Relaxed crystal structures

SiC (F-43m), relaxed in r2SCAN:
{"group": "F-43m", "cell": {"a": 4.356}, "sites": [["Si", "4a", 0, 0, 0], ["C", "4c", 0.25, 0.25, 0.25]]}

SiO2 (P3121), relaxed in r2SCAN:
{"group": "P3_121", "cell": {"a": 4.924, "c": 5.42}, "sites": [["Si", "3a", 0.4694, 0, "1/3"], ["O", "6c", 0.4133, 0.2683, 0.2148]]}

SiB5C (C2/m), relaxed in r2SCAN:
{"group": "C2/m", "cell": {"a": 10.255, "b": 6.093, "c": 5.26, "beta": 131.49}, "sites": [["B", "4i", 0.0134, 0, 0.3514], ["B", "8j", 0.1686, 0.1545, 0.3531], ["B", "8j", 0.9452, 0.2289, 0.0763], ["C", "4i", 0.1777, 0, 0.0877], ["Si", "4i", 0.3969, 0, 0.2061]]}

Si3B10C (Cm), relaxed in r2SCAN:
{"group": "Cm", "cell": {"a": 10.811, "b": 6.18, "c": 5.451, "beta": 132.38}, "sites": [["Si", "2a", 0.0134, 0, 0.4], ["C", "2a", 0.9764, 0, 0.6952], ["B", "4b", 0.1666, 0.166, 0.3509], ["B", "4b", 0.8229, 0.1535, 0.6555], ["B", "2a", 0.1749, 0, 0.0949], ["B", "2a", 0.8057, 0, 0.9061], ["B", "4b", 0.9406, 0.2372, 0.0747], ["B", "4b", 0.0407, 0.2331, 0.9226], ["Si", "2a", 0.3908, 0, 0.2012], ["Si", "2a", 0.5846, 0, 0.782]]}

Si3B10C (Cm), relaxed in r2SCAN:
{"group": "Cm", "cell": {"a": 10.739, "b": 6.142, "c": 5.594, "beta": 132.94}, "sites": [["Si", "2a", 0.0134, 0, 0.4], ["B", "2a", 0.9841, 0, 0.7131], ["B", "4b", 0.1696, 0.1668, 0.3636], ["B", "4b", 0.8276, 0.1549, 0.6742], ["C", "2a", 0.1738, 0, 0.1174], ["B", "2a", 0.8057, 0, 0.912], ["B", "4b", 0.9388, 0.2397, 0.0836], ["B", "4b", 0.0465, 0.2365, 0.9478], ["Si", "2a", 0.391, 0, 0.2301], ["Si", "2a", 0.5889, 0, 0.8045]]}

SiB5C (Cm), relaxed in r2SCAN:
{"group": "Cm", "cell": {"a": 10.302, "b": 5.878, "c": 5.176, "beta": 130.95}, "sites": [["C", "2a", 0.179, 0, 0.086], ["Si", "2a", 0.7822, 0, 0.9081], ["B", "2a", 0.0265, 0, 0.3715], ["B", "2a", 0.9975, 0, 0.6655], ["B", "4b", 0.1699, 0.1598, 0.3471], ["B", "4b", 0.8363, 0.1618, 0.6473], ["B", "4b", 0.9557, 0.2427, 0.0995], ["B", "4b", 0.0473, 0.2599, 0.9094], ["Si", "2a", 0.4117, 0, 0.2696], ["C", "2a", 0.5722, 0, 0.7818]]}

SiB5C (Cm), relaxed in r2SCANh:
{"group": "Cm", "cell": {"a": 10.287, "b": 5.868, "c": 5.168, "beta": 130.96}, "sites": [["C", "2a", 0.179, 0, 0.086], ["Si", "2a", 0.7824, 0, 0.9083], ["B", "2a", 0.0267, 0, 0.3715], ["B", "2a", 0.9975, 0, 0.6655], ["B", "4b", 0.1701, 0.1597, 0.3474], ["B", "4b", 0.8366, 0.1617, 0.6476], ["B", "4b", 0.9559, 0.2426, 0.0995], ["B", "4b", 0.0477, 0.2597, 0.9099], ["Si", "2a", 0.4118, 0, 0.2698], ["C", "2a", 0.5724, 0, 0.7819]]}

CaSiF6 (R-3), relaxed in r2SCAN:
{"group": "R-3", "cell": {"a": 5.214, "c": 13.751}, "sites": [["Si", "3a", 0, 0, 0], ["Ca", "3b", 0, 0, 0.5], ["F", "18f", 0.2476, 0.2793, 0.0711]]}

Si2B11P (Cm), relaxed in r2SCAN:
{"group": "Cm", "cell": {"a": 10.777, "b": 6.107, "c": 5.565, "beta": 132.68}, "sites": [["Si", "2a", 0.0134, 0, 0.4], ["B", "2a", 0.9775, 0, 0.701], ["B", "4b", 0.1671, 0.1687, 0.3592], ["B", "4b", 0.8242, 0.1555, 0.6691], ["B", "2a", 0.1772, 0, 0.1101], ["B", "2a", 0.8043, 0, 0.9114], ["B", "4b", 0.9397, 0.2419, 0.082], ["B", "4b", 0.0426, 0.2361, 0.9374], ["P", "2a", 0.3939, 0, 0.2216], ["Si", "2a", 0.5866, 0, 0.7966]]}

Si3B22C4 (Cm), relaxed in r2SCAN:
{"group": "Cm", "cell": {"a": 10.196, "b": 5.795, "c": 10.499, "beta": 129.94}, "sites": [["C", "2a", 0.178, 0, 0.0418], ["Si", "2a", 0.7769, 0, 0.4464], ["B", "2a", 0.0226, 0, 0.1817], ["B", "2a", 0.9896, 0, 0.3235], ["B", "4b", 0.1681, 0.1592, 0.1728], ["B", "4b", 0.8337, 0.1626, 0.3189], ["B", "4b", 0.9547, 0.2459, 0.0491], ["B", "4b", 0.047, 0.2568, 0.4479], ["Si", "2a", 0.4119, 0, 0.1369], ["C", "2a", 0.5655, 0, 0.3807], ["B", "2a", 0.9955, 0, 0.8302], ["B", "2a", 0.0171, 0, 0.6759], ["B", "4b", 0.8338, 0.1642, 0.8227], ["B", "4b", 0.1658, 0.162, 0.6636], ["B", "4b", 0.0512, 0.251, 0.9621], ["B", "4b", 0.9451, 0.2613, 0.5359], ["Si", "2a", 0.7896, 0, 0.9603], ["B", "2a", 0.1878, 0, 0.5288], ["C", "2a", 0.591, 0, 0.9204], ["C", "2a", 0.3769, 0, 0.5641], ["B", "2a", 0.4767, 0, 0.7394]]}

BeSiN2 (I-42d), relaxed in r2SCAN:
{"group": "I-42d", "cell": {"a": 4.051, "c": 8.116}, "sites": [["Be", "4a", 0, 0, 0], ["Si", "4b", 0, 0, 0.5], ["N", "8d", 0.2558, 0.25, 0.125]]}

Si3B22C4 (Cm), relaxed in r2SCAN:
{"group": "Cm", "cell": {"a": 9.959, "b": 5.75, "c": 10.445, "beta": 129.02}, "sites": [["C", "2a", 0.178, 0, 0.0418], ["Si", "2a", 0.7719, 0, 0.4449], ["B", "2a", 0.0263, 0, 0.1882], ["B", "2a", 1.0002, 0, 0.3345], ["B", "4b", 0.1705, 0.1592, 0.1751], ["B", "4b", 0.8355, 0.1597, 0.32], ["B", "4b", 0.9549, 0.2402, 0.0556], ["B", "4b", 0.0503, 0.2548, 0.4538], ["Si", "2a", 0.4127, 0, 0.1402], ["C", "2a", 0.5621, 0, 0.3838], ["B", "2a", 0.993, 0, 0.8359], ["B", "2a", 0.0058, 0, 0.6759], ["B", "4b", 0.8364, 0.1609, 0.843], ["B", "4b", 0.1599, 0.1648, 0.6712], ["B", "4b", 0.0617, 0.2598, 0.9691], ["B", "4b", 0.9364, 0.2628, 0.5306], ["B", "2a", 0.8241, 0, 0.995], ["B", "2a", 0.1999, 0, 0.544], ["C", "2a", 0.6326, 0, 0.948], ["C", "2a", 0.3747, 0, 0.5631], ["Si", "2a", 0.5864, 0, 0.7534]]}

Si3B22C4 (P1), relaxed in r2SCAN:
{"group": "P1", "cell": {"a": 5.825, "b": 5.804, "c": 10.473, "alpha": 123.58, "beta": 122.42, "gamma": 59.91}, "sites": [["C", "1a", 0.175, 0.179, 0.041], ["Si", "1a", 0.7535, 0.7792, 0.4427], ["B", "1a", 0.0017, 0.0074, 0.1707], ["B", "1a", 0.9712, 0.9904, 0.3184], ["B", "1a", 0.999, 0.3222, 0.1701], ["B", "1a", 0.3134, 0.0056, 0.1677], ["B", "1a", 0.6514, -0.0028, 0.3156], ["B", "1a", 0.9771, 0.6682, 0.3145], ["B", "1a", 0.7079, 0.1886, 0.0508], ["B", "1a", 0.1819, 0.7032, 0.0413], ["B", "1a", 0.7684, 0.3075, 0.4433], ["B", "1a", 0.2761, 0.7895, 0.4372], ["Si", "1a", 0.4041, 0.4134, 0.1343], ["C", "1a", 0.543, 0.5662, 0.3757], ["B", "1a", 0.011, 0.9983, 0.835], ["B", "1a", 0.9927, 0.0179, 0.6696], ["Si", "1a", 0.642, 0.9875, 0.8114], ["B", "1a", 0.0078, 0.6546, 0.8303], ["B", "1a", 0.9798, 0.3313, 0.6579], ["B", "1a", 0.2728, 0.0046, 0.6405], ["B", "1a", 0.8094, 0.3235, 0.9712], ["B", "1a", 0.3114, 0.7979, 0.9612], ["B", "1a", 0.6615, 0.2129, 0.5352], ["B", "1a", 0.1788, 0.6808, 0.5274], ["B", "1a", 0.8122, 0.7991, 0.9689], ["B", "1a", 0.1617, 0.1952, 0.5213], ["C", "1a", 0.6196, 0.6153, 0.9278], ["C", "1a", 0.3578, 0.3887, 0.5701], ["B", "1a", 0.4869, 0.5022, 0.7483]]}

Si3B22C4 (P1), relaxed in r2SCAN:
{"group": "P1", "cell": {"a": 5.77, "b": 5.767, "c": 10.705, "alpha": 124.28, "beta": 122.78, "gamma": 60.39}, "sites": [["C", "1a", 0.176, 0.18, 0.04], ["B", "1a", 0.7549, 0.7843, 0.4171], ["B", "1a", -0.0096, -0.0001, 0.156], ["B", "1a", 0.9644, 0.9889, 0.3046], ["B", "1a", -0.0086, 0.3202, 0.1599], ["B", "1a", 0.3088, 0.0005, 0.1577], ["B", "1a", 0.6464, -0.0104, 0.3063], ["B", "1a", 0.9643, 0.6693, 0.3038], ["B", "1a", 0.6969, 0.1807, 0.0375], ["B", "1a", 0.1736, 0.693, 0.0282], ["B", "1a", 0.7641, 0.3191, 0.4278], ["B", "1a", 0.2816, 0.7914, 0.4205], ["Si", "1a", 0.4071, 0.42, 0.1308], ["C", "1a", 0.5631, 0.5905, 0.368], ["B", "1a", 0.0112, 0.9921, 0.8436], ["Si", "1a", -0.0247, 0.0104, 0.6574], ["Si", "1a", 0.6304, 0.9803, 0.8013], ["B", "1a", 0.0001, 0.6508, 0.8203], ["B", "1a", 0.9739, 0.3434, 0.6379], ["B", "1a", 0.2796, 0.0061, 0.6197], ["B", "1a", 0.8049, 0.3187, 0.9655], ["B", "1a", 0.3114, 0.788, 0.9551], ["B", "1a", 0.6435, 0.2064, 0.5069], ["B", "1a", 0.1641, 0.6727, 0.4983], ["B", "1a", 0.7995, 0.7861, 0.9528], ["B", "1a", 0.1593, 0.2012, 0.5059], ["C", "1a", 0.6073, 0.5956, 0.9105], ["C", "1a", 0.3527, 0.3976, 0.553], ["B", "1a", 0.4768, 0.4929, 0.7303]]}
